Relaxed structures: R3m NiS(11-20) on P63mc MgTe(11-20)

7 cells of NiS(11-20) on 2 of MgTe(11-20), with [1-105] along [0001]; the film is strained by −0.2% and −1.4% in the plane and +0.8% along its normal. The learned potential PET-MAD placed the film on the substrate, for up to three pairs of terminations. DFT then relaxed up to 6 Å on each side of the interface, with the rest of the substrate held and the rest of the film rigid, and the same atoms of each slab alone.

The strained slab of R3m NiS(11-20) alone (63 Ni and 63 S atoms), relaxed in r2SCAN+rVV10:
126
Lattice="7.4361 0 0 0 15.7768 0 0 0 26.88" pbc="T T F"
S 4.348 0.896 6.842
S 1.113 5.4 6.878
S 0.118 12.187 6.853
S 3.159 7.748 7.031
S 5.2 10.158 7.141
S 6.148 3.438 7.249
S 1.93 14.696 7.222
Ni 6.424 1.221 7.731
Ni 3.193 5.634 7.692
Ni 0.011 10.151 7.681
Ni 2.185 12.511 7.738
Ni 4.207 14.644 7.715
Ni 0.956 3.356 7.751
Ni 5.312 7.995 7.761
Ni 2.724 0.6 8.383
Ni 4.497 2.45 8.406
Ni 6.93 5.125 8.396
Ni 1.412 7.008 8.378
Ni 3.545 9.389 8.44
Ni 5.924 11.846 8.369
Ni 0.259 13.744 8.405
S 2.874 3.783 8.725
S 5.048 6.112 8.733
S 7.204 8.32 8.74
S 1.862 10.621 8.722
S 6.091 15.104 8.705
S 0.826 1.535 8.796
S 4.044 12.83 8.777
S 5.27 2.172 10.429
S 7.42 4.464 10.432
S 2.108 6.672 10.422
S 4.203 8.96 10.434
S 6.391 11.191 10.415
S 1.017 13.454 10.429
S 3.196 15.716 10.428
Ni 0.143 2.238 10.781
Ni 2.269 4.469 10.775
Ni 4.395 6.744 10.775
Ni 6.517 8.978 10.766
Ni 1.217 11.246 10.779
Ni 3.336 13.503 10.776
Ni 5.462 15.742 10.777
S 7.357 0.367 11.984
Ni 3.87 1.402 12.021
S 2.045 2.62 12.003
Ni 5.982 3.656 11.995
S 4.169 4.875 11.985
Ni 0.685 5.912 12.016
S 6.294 7.129 11.995
Ni 2.795 8.161 12.006
S 0.983 9.382 11.992
Ni 4.933 10.417 11.993
S 3.11 11.635 11.981
Ni 7.052 12.664 12.017
S 5.234 13.886 12.001
Ni 1.739 14.927 11.992
Ni 0.126 2.191 13.265
Ni 2.251 4.444 13.265
Ni 4.376 6.698 13.265
Ni 6.5 8.952 13.265
Ni 1.189 11.206 13.265
Ni 3.313 13.46 13.265
Ni 5.438 15.713 13.265
S 5.369 2.244 13.617
S 0.057 4.498 13.617
S 2.182 6.751 13.617
S 4.306 9.005 13.617
S 6.431 11.259 13.617
S 1.12 13.513 13.617
S 3.244 15.767 13.617
S 0.585 1.117 15.177
S 2.709 3.371 15.177
S 4.834 5.625 15.177
S 6.958 7.878 15.177
S 1.647 10.132 15.177
S 3.771 12.386 15.177
S 5.896 14.64 15.177
Ni 2.793 1.098 15.53
Ni 4.918 3.351 15.53
Ni 7.043 5.605 15.53
Ni 1.731 7.859 15.53
Ni 3.856 10.113 15.53
Ni 5.98 12.367 15.53
Ni 0.669 14.62 15.53
S 4.724 1.527 16.748
S 6.848 3.781 16.748
S 1.537 6.035 16.748
S 3.662 8.288 16.748
S 5.786 10.542 16.748
S 0.475 12.796 16.748
S 2.599 15.05 16.748
Ni 6.513 0.246 16.78
Ni 1.201 2.5 16.78
Ni 3.326 4.754 16.78
Ni 5.45 7.008 16.78
Ni 0.139 9.262 16.78
Ni 2.263 11.516 16.78
Ni 4.388 13.77 16.78
Ni 2.894 1.083 18.052
Ni 5.018 3.337 18.052
Ni 7.143 5.591 18.052
Ni 1.831 7.845 18.052
Ni 3.956 10.099 18.052
Ni 6.08 12.352 18.052
Ni 0.769 14.606 18.052
S 0.455 1.009 18.443
S 2.58 3.263 18.443
S 4.704 5.517 18.443
S 6.829 7.771 18.443
S 1.517 10.025 18.443
S 3.642 12.278 18.443
S 5.767 14.532 18.443
Ni 5.808 0.766 19.375
Ni 0.497 3.019 19.375
Ni 2.621 5.273 19.375
Ni 4.746 7.527 19.375
Ni 6.871 9.781 19.375
Ni 1.559 12.035 19.375
Ni 3.684 14.289 19.375
S 3.769 0.524 20.027
S 5.894 2.778 20.027
S 0.582 5.032 20.027
S 2.707 7.286 20.027
S 4.832 9.54 20.027
S 6.956 11.794 20.027
S 1.645 14.047 20.027
